Relaxed structures from a DFT study of S on O's site at the prismatic stacking fault on (11-20) in ZnO (P63mc)

They can include metastable forms and reference structures, such as a clean host or a free molecule. Learned potentials proposed many of the starting structures, and made any amorphous part.

A guest at one site (O119SZn120), relaxed in r2SCAN:
240
Lattice="10.4233 0 0 0 11.2085 0 -2.6058 0 24.4823" pbc="T T T"
Zn -0.011 0.912 0.741
Zn 5.215 0.945 0.691
O 8.445 0.916 0.728
O 0.623 4.673 0.718
O 5.832 4.667 0.708
Zn 7.805 4.67 0.708
Zn -0.014 6.537 0.714
O 3.24 6.544 0.743
Zn 5.216 6.537 0.705
O 8.435 6.537 0.706
O 0.643 10.266 0.702
Zn 2.625 10.274 0.69
O 5.819 10.274 0.686
Zn 7.795 10.267 0.702
O 3.234 0.941 0.79
Zn 2.598 4.7 0.762
O 0.624 1.869 2.34
O 5.831 1.867 2.327
Zn 7.805 1.867 2.328
Zn -0.011 3.733 2.329
Zn 5.208 3.734 2.326
O 8.437 3.734 2.321
O 0.621 7.476 2.323
Zn 2.599 7.493 2.339
O 5.837 7.478 2.32
Zn 7.813 7.477 2.321
Zn -0.003 9.343 2.322
Zn 5.205 9.345 2.314
O 8.442 9.343 2.319
O 3.23 9.352 2.328
Zn 2.6 1.873 2.397
O 3.229 3.737 2.353
Zn 5.211 0.931 3.944
O 8.437 0.935 3.944
O 0.621 4.673 3.941
O 5.834 4.674 3.94
Zn 7.81 4.674 3.936
Zn -0.007 6.539 3.938
O 3.229 6.547 3.947
Zn 5.207 6.542 3.934
O 8.44 6.54 3.936
O 0.622 10.276 3.938
Zn 2.6 10.277 3.945
O 5.837 10.273 3.933
Zn 7.813 10.276 3.935
Zn -0.011 0.932 3.953
O 3.236 0.929 3.986
Zn 2.598 4.684 3.959
O 0.622 1.871 5.561
Zn 2.598 1.88 5.583
O 5.836 1.87 5.559
Zn 7.811 1.876 5.557
Zn -0.008 3.737 5.556
O 3.229 3.744 5.568
Zn 5.207 3.736 5.555
O 8.439 3.742 5.553
O 0.623 7.472 5.553
Zn 2.6 7.481 5.562
O 5.835 7.473 5.553
Zn 7.811 7.478 5.551
Zn -0.006 9.338 5.553
O 3.23 9.344 5.561
Zn 5.207 9.339 5.55
O 8.441 9.344 5.553
Zn -0.008 0.924 7.167
O 3.233 0.942 7.186
Zn 5.206 0.925 7.167
O 8.441 0.943 7.169
O 0.624 4.668 7.169
Zn 2.599 4.688 7.175
O 5.836 4.667 7.17
Zn 7.81 4.685 7.163
Zn -0.008 6.53 7.163
O 3.232 6.549 7.174
Zn 5.206 6.531 7.163
O 8.441 6.548 7.166
O 0.625 10.271 7.166
Zn 2.601 10.289 7.169
O 5.836 10.27 7.166
Zn 7.811 10.288 7.162
O 0.636 1.865 8.775
Zn 2.61 1.884 8.804
O 5.847 1.864 8.779
Zn 7.821 1.882 8.791
Zn 0.003 3.73 8.791
O 3.242 3.749 8.784
Zn 5.217 3.73 8.794
O 8.452 3.748 8.776
O 0.636 7.468 8.773
Zn 2.611 7.488 8.796
O 5.847 7.468 8.776
Zn 7.821 7.486 8.789
Zn 0.004 9.332 8.789
Zn 5.217 9.334 8.791
O 3.242 9.352 8.781
O 8.453 9.351 8.774
Zn 0.022 0.965 10.367
O 3.268 0.994 10.387
Zn 5.236 0.968 10.374
O 8.477 0.993 10.378
O 0.66 4.618 10.378
Zn 2.629 4.644 10.379
O 5.871 4.616 10.383
Zn 7.84 4.643 10.373
Zn 0.023 6.578 10.371
O 3.266 6.604 10.386
Zn 5.235 6.577 10.376
O 8.477 6.603 10.381
O 0.66 10.214 10.378
Zn 2.63 10.243 10.379
O 5.872 10.216 10.383
Zn 7.841 10.241 10.374
O 0.663 0.996 12.228
O 5.871 0.995 12.242
Zn 7.839 0.969 12.244
Zn 0.022 4.645 12.243
O 3.266 4.618 12.246
O 8.477 4.617 12.241
O 0.66 6.604 12.238
O 5.871 6.603 12.244
Zn 7.84 6.577 12.248
Zn 0.025 10.245 12.246
O 3.266 10.217 12.248
O 8.478 10.218 12.242
Zn 2.631 0.97 12.253
Zn 5.234 4.644 12.251
Zn 2.63 6.578 12.253
Zn 5.235 10.243 12.251
Zn 0.002 1.888 13.806
O 3.243 1.866 13.848
Zn 5.216 1.883 13.83
O 8.451 1.866 13.84
Zn 2.611 3.731 13.835
O 5.846 3.75 13.85
Zn 7.82 3.732 13.83
O 0.636 3.751 13.837
Zn 0.004 7.489 13.826
Zn 5.216 7.485 13.836
O 8.453 7.467 13.848
Zn 2.612 9.334 13.84
Zn 7.822 9.333 13.832
O 0.637 9.352 13.843
O 5.848 9.351 13.85
O 3.242 7.468 13.853
O 0.632 0.937 15.412
Zn 7.806 0.923 15.446
Zn -0.008 4.695 15.443
O 0.625 6.555 15.45
Zn 2.605 0.923 15.459
O 5.834 0.943 15.452
O 3.231 4.669 15.46
Zn 5.205 4.685 15.464
O 8.44 4.667 15.455
Zn 2.601 6.533 15.468
O 5.836 6.548 15.461
Zn 7.81 6.531 15.461
Zn -0.006 10.288 15.456
O 3.233 10.267 15.466
Zn 5.207 10.286 15.464
O 8.442 10.27 15.457
Zn -0.005 1.877 17
O 0.624 3.741 17.044
O 3.226 1.865 17.071
Zn 5.2 1.871 17.068
O 8.442 1.866 17.055
Zn 2.602 3.732 17.072
O 5.832 3.737 17.075
Zn 7.807 3.73 17.067
Zn -0.006 7.497 17.058
O 3.232 7.476 17.077
Zn 5.208 7.481 17.075
O 8.439 7.473 17.072
Zn 2.6 9.342 17.084
O 5.837 9.346 17.076
Zn 7.815 9.341 17.074
O 0.625 9.356 17.068
O 0.628 0.943 18.607
Zn -0.007 4.702 18.636
Zn 2.609 0.944 18.707
O 5.839 0.918 18.668
Zn 7.807 0.911 18.655
O -1.983 4.672 18.678
O 3.226 4.666 18.69
Zn 5.199 4.672 18.689
O 0.635 6.546 18.654
Zn 2.61 6.536 18.693
O 5.83 6.539 18.69
Zn 7.803 6.536 18.682
O -1.963 10.266 18.694
Zn 0.019 10.276 18.707
O 3.213 10.273 18.711
Zn 5.19 10.269 18.694
Zn -0.093 1.983 20.1
O -2.052 1.886 20.272
O 3.331 1.884 20.279
Zn 5.306 1.876 20.297
Zn 2.609 3.716 20.308
O 0.627 3.798 20.26
O 5.838 3.767 20.317
Zn 7.806 3.774 20.312
O -1.981 7.443 20.311
Zn -0.003 7.397 20.296
O 3.227 7.454 20.321
Zn 5.202 7.457 20.317
O 0.628 9.258 20.284
Zn 2.609 9.331 20.338
O 5.841 9.32 20.29
Zn 7.809 9.308 20.282
S 0.643 0.932 21.94
Zn 2.901 0.928 21.94
O 5.876 0.93 21.939
Zn 7.882 0.928 21.939
Zn 0.016 4.632 21.94
O 3.212 4.647 21.94
O -1.965 4.662 21.939
Zn 5.189 4.671 21.94
O 0.621 6.513 21.94
Zn 2.599 6.522 21.94
O 5.835 6.536 21.939
Zn 7.813 6.529 21.939
Zn -0.089 10.019 21.94
O -2.05 10.213 21.939
O 3.332 10.22 21.94
Zn 5.307 10.242 21.939
Zn 2.609 9.332 23.542
O -2.052 1.887 23.607
O 3.331 1.884 23.601
Zn 5.306 1.876 23.582
Zn 2.609 3.716 23.572
O 0.627 3.797 23.62
O 5.838 3.767 23.562
Zn 7.806 3.774 23.567
O -1.981 7.443 23.567
Zn -0.003 7.397 23.583
O 3.227 7.454 23.558
Zn 5.201 7.457 23.562
O 0.628 9.257 23.595
O 5.841 9.319 23.589
Zn 7.809 9.308 23.596
Zn -0.093 1.982 23.78

A guest at one site (O119SZn120), relaxed in r2SCAN:
240
Lattice="10.4233 0 0 0 11.2085 0 -2.6058 0 24.4823" pbc="T T T"
Zn -0.007 0.903 0.734
O 3.235 0.851 0.732
Zn 5.216 0.926 0.679
O 8.448 0.914 0.726
O 0.555 4.69 0.744
O 5.938 4.687 0.738
Zn 7.913 4.679 0.719
Zn 5.216 6.519 0.709
Zn -0.01 6.577 0.704
O 8.445 6.57 0.699
O 0.626 10.246 0.704
Zn 2.604 10.2 0.721
O 5.834 10.257 0.696
Zn 7.808 10.26 0.699
O 3.234 6.6 0.757
Zn 2.514 4.785 0.917
O 0.644 1.861 2.322
Zn 2.626 1.869 2.31
O 5.82 1.868 2.306
Zn 7.796 1.862 2.322
Zn 5.216 3.748 2.311
O 8.446 3.719 2.348
O 0.624 7.476 2.338
O 5.833 7.47 2.328
Zn 7.806 7.474 2.327
Zn -0.013 9.34 2.333
Zn 5.217 9.34 2.325
O 8.436 9.34 2.326
Zn -0.009 3.714 2.361
O 3.235 3.744 2.41
Zn 2.6 7.503 2.381
O 3.242 9.348 2.363
Zn -0.002 0.937 3.941
O 3.231 0.948 3.948
Zn 5.207 0.939 3.933
O 8.444 0.938 3.939
O 5.833 4.669 3.947
Zn 7.806 4.672 3.948
Zn -0.009 6.535 3.948
Zn 5.209 6.537 3.945
O 8.438 6.538 3.941
O 0.623 10.278 3.943
O 5.838 10.281 3.94
Zn 7.814 10.281 3.94
O 0.626 4.671 3.96
Zn 2.602 4.677 4.016
O 3.231 6.541 3.973
Zn 2.601 10.297 3.958
O 0.624 1.869 5.559
Zn 2.602 1.874 5.565
O 5.839 1.866 5.554
Zn 7.815 1.873 5.555
Zn -0.009 3.733 5.573
O 3.238 3.734 5.607
Zn 5.213 3.733 5.563
O 8.439 3.741 5.565
O 0.623 7.474 5.561
Zn 2.6 7.489 5.579
O 5.836 7.476 5.56
Zn 7.812 7.48 5.556
Zn -0.005 9.341 5.558
Zn 5.209 9.343 5.554
O 8.442 9.346 5.556
O 3.231 9.352 5.568
Zn -0.005 0.925 7.169
O 3.233 0.944 7.18
Zn 5.208 0.927 7.166
O 8.444 0.944 7.171
O 0.625 4.67 7.18
Zn 2.599 4.691 7.199
O 5.839 4.669 7.177
Zn 7.812 4.687 7.172
Zn -0.007 6.533 7.171
Zn 5.208 6.532 7.17
O 3.233 6.552 7.186
O 8.443 6.55 7.172
O 0.626 10.271 7.172
Zn 2.601 10.292 7.177
O 5.838 10.271 7.171
Zn 7.812 10.289 7.166
O 0.638 1.863 8.781
Zn 2.613 1.882 8.801
O 5.849 1.863 8.78
Zn 7.823 1.881 8.795
Zn 0.004 3.728 8.8
O 3.246 3.746 8.8
Zn 5.219 3.729 8.799
O 8.454 3.747 8.783
O 0.637 7.471 8.781
Zn 2.611 7.491 8.807
O 5.849 7.47 8.783
Zn 7.823 7.488 8.796
Zn 0.005 9.336 8.796
Zn 5.219 9.336 8.796
O 3.244 9.355 8.788
O 8.454 9.354 8.78
Zn 0.025 0.971 10.379
O 3.268 0.998 10.392
Zn 5.237 0.971 10.38
O 8.479 0.998 10.386
O 0.662 4.618 10.384
Zn 2.631 4.643 10.391
O 5.873 4.617 10.389
Zn 7.841 4.643 10.379
Zn 0.024 6.578 10.378
O 3.268 6.604 10.394
Zn 5.237 6.577 10.381
O 8.478 6.603 10.385
O 0.662 10.22 10.385
Zn 2.631 10.247 10.385
O 5.873 10.22 10.388
Zn 7.842 10.246 10.379
O 0.662 0.997 12.245
O 5.873 0.999 12.248
Zn 0.023 4.642 12.247
O 8.478 4.617 12.245
O 0.661 6.604 12.244
O 5.873 6.604 12.249
O 8.479 10.22 12.247
Zn 2.631 0.972 12.259
Zn 7.842 0.971 12.254
O 3.269 4.619 12.255
Zn 5.237 4.643 12.256
Zn 2.631 6.579 12.26
Zn 7.842 6.577 12.253
Zn 0.025 10.247 12.252
O 3.268 10.22 12.252
Zn 5.237 10.247 12.256
Zn 0.007 1.882 13.835
Zn 5.218 1.881 13.84
O 0.639 3.746 13.837
Zn 2.613 3.729 13.841
Zn 7.822 3.728 13.832
Zn 0.005 7.491 13.83
Zn 5.218 7.489 13.839
Zn 2.613 9.337 13.842
Zn 7.822 9.336 13.837
O 0.638 9.354 13.849
O 3.243 1.864 13.858
O 8.455 1.863 13.853
O 5.848 3.747 13.852
O 3.243 7.471 13.857
O 8.454 7.47 13.851
O 5.848 9.354 13.855
Zn -0.007 4.691 15.438
O 0.627 0.944 15.457
Zn 2.602 0.927 15.472
O 5.838 0.944 15.464
Zn 7.812 0.926 15.465
O 3.233 4.67 15.462
Zn 5.206 4.687 15.463
O 8.442 4.67 15.453
Zn 2.602 6.532 15.468
Zn 7.811 6.533 15.462
O 0.627 6.552 15.45
O 5.837 6.551 15.464
Zn -0.005 10.292 15.459
O 3.233 10.272 15.467
Zn 5.207 10.289 15.469
O 8.443 10.271 15.462
O 0.632 3.734 17.029
Zn -0.004 1.874 17.072
O 3.233 1.866 17.084
Zn 5.209 1.873 17.08
O 8.441 1.869 17.075
Zn 2.607 3.733 17.075
O 5.834 3.741 17.071
Zn 7.808 3.733 17.061
Zn -0.006 7.49 17.058
O 3.23 7.476 17.078
Zn 5.207 7.48 17.08
O 8.44 7.474 17.073
Zn 2.603 9.343 17.083
O 5.836 9.346 17.079
Zn 7.812 9.341 17.076
O 0.625 9.352 17.068
Zn -0.005 4.678 18.62
O 0.625 0.948 18.688
Zn 2.601 0.939 18.704
O 5.838 0.939 18.696
Zn 7.816 0.937 18.694
O -1.981 4.671 18.674
O 3.227 4.669 18.691
Zn 5.201 4.672 18.688
O 0.625 6.541 18.663
Zn 2.603 6.537 18.692
O 5.833 6.538 18.695
Zn 7.808 6.535 18.687
O -1.983 10.278 18.692
Zn -0.005 10.297 18.678
O 3.233 10.281 18.697
Zn 5.209 10.281 18.695
O 0.629 3.744 20.226
O -1.962 1.861 20.313
Zn 0.02 1.869 20.327
O 3.214 1.868 20.331
Zn 5.191 1.862 20.314
Zn 2.61 3.748 20.326
O 5.84 3.72 20.287
Zn 7.808 3.714 20.274
O -1.982 7.476 20.297
Zn -0.006 7.503 20.255
O 3.227 7.47 20.309
Zn 5.2 7.474 20.309
O 0.636 9.348 20.273
Zn 2.611 9.34 20.312
O 5.831 9.34 20.31
Zn 7.805 9.34 20.302
Zn -0.092 4.785 21.719
O 0.629 0.851 21.904
O 5.842 0.914 21.91
Zn 7.81 0.903 21.901
O -2.051 4.69 21.891
O 3.333 4.687 21.899
Zn 5.307 4.679 21.916
Zn 2.61 6.519 21.927
O 0.628 6.6 21.879
O 5.84 6.57 21.936
Zn 7.807 6.577 21.931
O -1.98 10.246 21.931
Zn -0.002 10.2 21.916
O 3.228 10.257 21.941
Zn 5.203 10.26 21.936
Zn 2.61 0.926 21.957
Zn -0.088 1.614 23.559
O -2.049 1.808 23.559
O 3.333 1.815 23.56
Zn 5.308 1.837 23.559
S 0.644 3.734 23.559
Zn 2.901 3.731 23.56
O 5.877 3.733 23.559
Zn 7.884 3.731 23.559
Zn 0.017 7.435 23.559
O 3.213 7.45 23.559
O -1.964 7.465 23.559
Zn 5.19 7.473 23.559
O 0.622 9.316 23.559
Zn 2.6 9.325 23.559
O 5.836 9.339 23.559
Zn 7.815 9.332 23.559
